Relaxed structures from a DFT study of Al(C2H5)Cl2 adsorbed on Al/Ir-terminated IrAl(110)

They can include metastable forms and reference structures, such as a clean host or a free molecule. Learned potentials proposed many of the starting structures, and made any amorphous part.

A slab (Al33C2Cl2H5Ir32), relaxed in rev-vdW-DF2 with the first 32 atoms held:
74
Lattice="10.4141 0 0 -3.4714 9.8185 0 0 0 25" pbc="T T F"
Ir 0.868 1.227 6
Al 3.471 1.227 6
Ir 6.075 1.227 6
Al 8.678 1.227 6
Al 0 3.682 6
Ir 2.603 3.682 6
Al 5.207 3.682 6
Ir 7.81 3.682 6
Ir -0.868 6.136 6
Al 1.736 6.136 6
Ir 4.339 6.136 6
Al 6.943 6.136 6
Al -1.736 8.591 6
Ir 0.868 8.591 6
Al 3.471 8.591 6
Ir 6.075 8.591 6
Al 0 0 8.126
Ir 2.603 0 8.126
Al 5.207 0 8.126
Ir 7.81 0 8.126
Ir -0.868 2.455 8.126
Al 1.736 2.455 8.126
Ir 4.339 2.455 8.126
Al 6.943 2.455 8.126
Al -1.736 4.909 8.126
Ir 0.868 4.909 8.126
Al 3.471 4.909 8.126
Ir 6.075 4.909 8.126
Ir -2.603 7.364 8.126
Al 0 7.364 8.126
Ir 2.603 7.364 8.126
Al 5.207 7.364 8.126
Ir 0.895 1.211 10.22
Ir 6.074 1.238 10.194
Ir 2.572 3.701 10.226
Ir 7.813 3.679 10.191
Ir -0.854 6.114 10.21
Ir 4.314 6.162 10.201
Ir 0.868 8.595 10.208
Ir 6.072 8.595 10.197
Al 3.473 1.234 10.293
Al 8.683 1.228 10.266
Al -0.005 3.668 10.307
Al 5.201 3.696 10.268
Al 1.73 6.131 10.289
Al 6.921 6.123 10.251
Al -1.743 8.583 10.273
Al 3.484 8.614 10.268
Ir 7.761 7.314 12.244
Ir 2.526 0.016 12.328
Ir 7.821 0.027 12.284
Ir 9.514 2.425 12.287
Ir 4.352 2.486 12.28
Ir 6.067 4.913 12.28
Ir 2.582 7.384 12.331
Al 5.235 0.039 12.42
Ir 0.877 4.915 12.382
Al -0.047 7.378 12.367
Al 1.723 2.454 12.497
Al 3.514 4.949 12.498
Al 8.637 4.865 12.491
Al 5.167 7.358 12.548
Al 6.905 9.793 12.521
Al 6.935 2.478 12.568
Cl -0.221 8.793 14.613
Al 1.895 7.35 14.658
Cl 0.831 5.309 14.922
H 3.897 9.575 15.456
H 5.81 0.313 16.091
C 2.675 7.979 16.347
C 3.169 9.429 16.273
H 3.507 7.297 16.599
H 1.924 7.859 17.147
H 3.663 9.743 17.206

A slab (Al33C2Cl2H5Ir32), relaxed in rev-vdW-DF2 with the first 32 atoms held:
74
Lattice="10.4141 0 0 -3.4714 9.8185 0 0 0 25" pbc="T T F"
Ir 0.868 1.227 6
Al 3.471 1.227 6
Ir 6.075 1.227 6
Al 8.678 1.227 6
Al 0 3.682 6
Ir 2.603 3.682 6
Al 5.207 3.682 6
Ir 7.81 3.682 6
Ir -0.868 6.136 6
Al 1.736 6.136 6
Ir 4.339 6.136 6
Al 6.943 6.136 6
Al -1.736 8.591 6
Ir 0.868 8.591 6
Al 3.471 8.591 6
Ir 6.075 8.591 6
Al 0 0 8.126
Ir 2.603 0 8.126
Al 5.207 0 8.126
Ir 7.81 0 8.126
Ir -0.868 2.455 8.126
Al 1.736 2.455 8.126
Ir 4.339 2.455 8.126
Al 6.943 2.455 8.126
Al -1.736 4.909 8.126
Ir 0.868 4.909 8.126
Al 3.471 4.909 8.126
Ir 6.075 4.909 8.126
Ir -2.603 7.364 8.126
Al 0 7.364 8.126
Ir 2.603 7.364 8.126
Al 5.207 7.364 8.126
Ir 0.864 1.225 10.201
Ir 6.053 1.236 10.194
Ir 2.615 3.673 10.208
Ir 7.788 3.696 10.215
Ir -0.874 6.145 10.188
Ir 4.363 6.12 10.222
Ir 0.863 8.592 10.195
Ir 6.079 8.592 10.197
Al 3.458 1.216 10.271
Al 8.674 1.227 10.273
Al -0.001 3.677 10.252
Al 5.2 3.693 10.303
Al 1.748 6.132 10.275
Al 6.942 6.146 10.298
Al -1.735 8.598 10.264
Al 3.475 8.595 10.256
Ir 0.84 4.9 12.249
Ir 4.336 2.471 12.344
Ir 9.533 2.481 12.268
Ir -2.582 7.406 12.278
Ir 2.611 7.397 12.26
Ir -0.879 9.813 12.283
Ir 4.329 9.807 12.271
Al 6.942 2.403 12.446
Al -1.734 4.938 12.449
Ir 6.013 4.95 12.363
Al 5.2 0.029 12.529
Al 10.394 0.029 12.531
Al 1.736 2.456 12.505
Al 0.019 7.371 12.505
Al 5.209 7.394 12.511
Al 3.384 4.937 12.727
Al 4.595 3.027 14.731
Cl 6.476 4.411 14.813
Cl 3.149 4.769 15.157
H 3.143 0.355 15.355
H 5.466 1.129 16.17
C 4.57 1.771 16.247
C 3.296 0.919 16.294
H 2.397 1.539 16.445
H 3.325 0.179 17.11
H 4.683 2.357 17.176

A slab (Al33C2Cl2H5Ir32), relaxed in rev-vdW-DF2 with the first 32 atoms held:
74
Lattice="10.4141 0 0 -3.4714 9.8185 0 0 0 25" pbc="T T F"
Ir 0.868 1.227 6
Al 3.471 1.227 6
Ir 6.075 1.227 6
Al 8.678 1.227 6
Al 0 3.682 6
Ir 2.603 3.682 6
Al 5.207 3.682 6
Ir 7.81 3.682 6
Ir -0.868 6.136 6
Al 1.736 6.136 6
Ir 4.339 6.136 6
Al 6.943 6.136 6
Al -1.736 8.591 6
Ir 0.868 8.591 6
Al 3.471 8.591 6
Ir 6.075 8.591 6
Al 0 0 8.126
Ir 2.603 0 8.126
Al 5.207 0 8.126
Ir 7.81 0 8.126
Ir -0.868 2.455 8.126
Al 1.736 2.455 8.126
Ir 4.339 2.455 8.126
Al 6.943 2.455 8.126
Al -1.736 4.909 8.126
Ir 0.868 4.909 8.126
Al 3.471 4.909 8.126
Ir 6.075 4.909 8.126
Ir -2.603 7.364 8.126
Al 0 7.364 8.126
Ir 2.603 7.364 8.126
Al 5.207 7.364 8.126
Ir 0.88 1.217 10.209
Ir 6.053 1.241 10.215
Ir 2.628 3.665 10.221
Ir 7.805 3.69 10.188
Ir -0.872 6.138 10.194
Ir 4.343 6.138 10.197
Ir 0.845 8.6 10.195
Ir 6.071 8.589 10.2
Al 3.463 1.237 10.304
Al 8.678 1.223 10.252
Al 0.012 3.677 10.274
Al 5.207 3.692 10.297
Al 1.739 6.139 10.256
Al 6.943 6.143 10.262
Al -1.749 8.579 10.273
Al 3.467 8.591 10.272
Ir 9.521 2.445 12.25
Ir 2.599 0.016 12.35
Ir 7.795 0.026 12.268
Ir 0.873 4.941 12.26
Ir 6.096 4.952 12.277
Ir 2.592 7.354 12.27
Ir 7.796 7.355 12.28
Ir 4.275 2.498 12.36
Al 6.945 2.484 12.448
Al 1.733 9.769 12.446
Al 10.413 -0.001 12.506
Al -1.718 4.916 12.507
Al 3.472 4.94 12.508
Al -0.011 7.392 12.536
Al 5.187 7.394 12.532
Al 1.649 2.482 12.733
Al 2.854 0.567 14.738
Cl 4.76 1.946 14.794
Cl 1.439 2.329 15.169
H -0.357 7.252 15.293
H 1.191 7.978 15.774
C 0.14 7.849 16.08
C -0.573 9.185 16.299
H -1.624 9.015 16.597
H 0.139 7.221 16.987
H -0.105 9.746 17.127

A slab (Al33C2Cl2H5Ir32), relaxed in rev-vdW-DF2 with the first 32 atoms held:
74
Lattice="10.4141 0 0 -3.4714 9.8185 0 0 0 25" pbc="T T F"
Ir 0.868 1.227 6
Al 3.471 1.227 6
Ir 6.075 1.227 6
Al 8.678 1.227 6
Al 0 3.682 6
Ir 2.603 3.682 6
Al 5.207 3.682 6
Ir 7.81 3.682 6
Ir -0.868 6.136 6
Al 1.736 6.136 6
Ir 4.339 6.136 6
Al 6.943 6.136 6
Al -1.736 8.591 6
Ir 0.868 8.591 6
Al 3.471 8.591 6
Ir 6.075 8.591 6
Al 0 0 8.126
Ir 2.603 0 8.126
Al 5.207 0 8.126
Ir 7.81 0 8.126
Ir -0.868 2.455 8.126
Al 1.736 2.455 8.126
Ir 4.339 2.455 8.126
Al 6.943 2.455 8.126
Al -1.736 4.909 8.126
Ir 0.868 4.909 8.126
Al 3.471 4.909 8.126
Ir 6.075 4.909 8.126
Ir -2.603 7.364 8.126
Al 0 7.364 8.126
Ir 2.603 7.364 8.126
Al 5.207 7.364 8.126
Ir 6.089 1.205 10.209
Ir 0.842 1.252 10.201
Ir 2.601 3.685 10.197
Ir 7.812 3.686 10.208
Ir -0.869 6.147 10.193
Ir 4.367 6.12 10.22
Ir 0.87 8.588 10.191
Ir 6.043 8.61 10.226
Al 3.45 1.214 10.251
Al 8.674 1.222 10.289
Al 0.013 3.704 10.271
Al 5.2 3.674 10.274
Al 1.741 6.136 10.264
Al 6.945 6.143 10.293
Al -1.742 8.605 10.268
Al 3.466 8.576 10.306
Ir 4.293 2.403 12.245
Ir 2.597 0.005 12.28
Ir 9.524 2.472 12.334
Ir 0.881 4.938 12.283
Ir 6.001 4.926 12.328
Ir 2.571 7.332 12.285
Ir -2.59 7.394 12.279
Ir 7.824 0 12.381
Al 6.897 2.468 12.364
Al -1.704 4.947 12.422
Al 0.044 0.038 12.501
Al 1.696 2.451 12.549
Al 3.436 4.882 12.524
Al 5.195 7.362 12.497
Al 1.695 9.773 12.488
Al -0.008 7.386 12.57
Cl 6.738 3.906 14.621
Al 8.832 2.442 14.661
Cl 7.727 0.405 14.903
H -0.487 4 16.294
C -0.823 2.952 16.397
H 0.098 2.354 16.525
H 7.761 3.406 17.516
C 8.666 2.787 17.61
H 8.337 1.744 17.732
H 9.168 3.082 18.545

A slab (Al33C2Cl2H5Ir32), relaxed in rev-vdW-DF2 with the first 32 atoms held:
74
Lattice="10.4141 0 0 -3.4714 9.8185 0 0 0 25" pbc="T T F"
Ir 0.868 1.227 6
Al 3.471 1.227 6
Ir 6.075 1.227 6
Al 8.678 1.227 6
Al 0 3.682 6
Ir 2.603 3.682 6
Al 5.207 3.682 6
Ir 7.81 3.682 6
Ir -0.868 6.136 6
Al 1.736 6.136 6
Ir 4.339 6.136 6
Al 6.943 6.136 6
Al -1.736 8.591 6
Ir 0.868 8.591 6
Al 3.471 8.591 6
Ir 6.075 8.591 6
Al 0 0 8.126
Ir 2.603 0 8.126
Al 5.207 0 8.126
Ir 7.81 0 8.126
Ir -0.868 2.455 8.126
Al 1.736 2.455 8.126
Ir 4.339 2.455 8.126
Al 6.943 2.455 8.126
Al -1.736 4.909 8.126
Ir 0.868 4.909 8.126
Al 3.471 4.909 8.126
Ir 6.075 4.909 8.126
Ir -2.603 7.364 8.126
Al 0 7.364 8.126
Ir 2.603 7.364 8.126
Al 5.207 7.364 8.126
Ir 0.89 1.214 10.219
Ir 6.07 1.23 10.197
Ir 2.61 3.676 10.195
Ir 7.811 3.679 10.198
Ir -0.88 6.139 10.192
Ir 4.339 6.135 10.193
Ir 0.847 8.613 10.221
Ir 6.09 8.574 10.193
Al 3.476 1.232 10.312
Al 8.68 1.225 10.27
Al 0.002 3.684 10.26
Al 5.208 3.686 10.267
Al 1.738 6.139 10.275
Al 6.921 6.119 10.271
Al -1.727 8.596 10.283
Al 3.483 8.587 10.267
Ir -0.837 2.457 12.268
Ir 4.373 2.489 12.289
Ir 0.877 4.891 12.27
Ir 6.058 4.907 12.281
Ir -2.595 7.34 12.308
Ir 2.65 7.367 12.274
Ir 4.344 9.8 12.264
Ir -0.829 9.755 12.375
Al 6.903 9.799 12.423
Al 5.233 0.014 12.503
Al 1.767 2.471 12.465
Al 6.978 2.455 12.52
Al -1.729 4.904 12.504
Al 3.48 4.937 12.536
Al 0.033 7.302 12.471
Al 5.248 7.384 12.869
Al -2.594 7.656 14.736
Cl 1.861 0.006 14.825
H 0.16 6.05 15.228
Cl 5.58 7.779 15.291
C -0.175 6.613 16.117
H 0.285 7.614 16.061
H 8.27 5.677 16.238
C -1.703 6.69 16.201
H 0.262 6.103 16.991
H -2.014 7.189 17.137
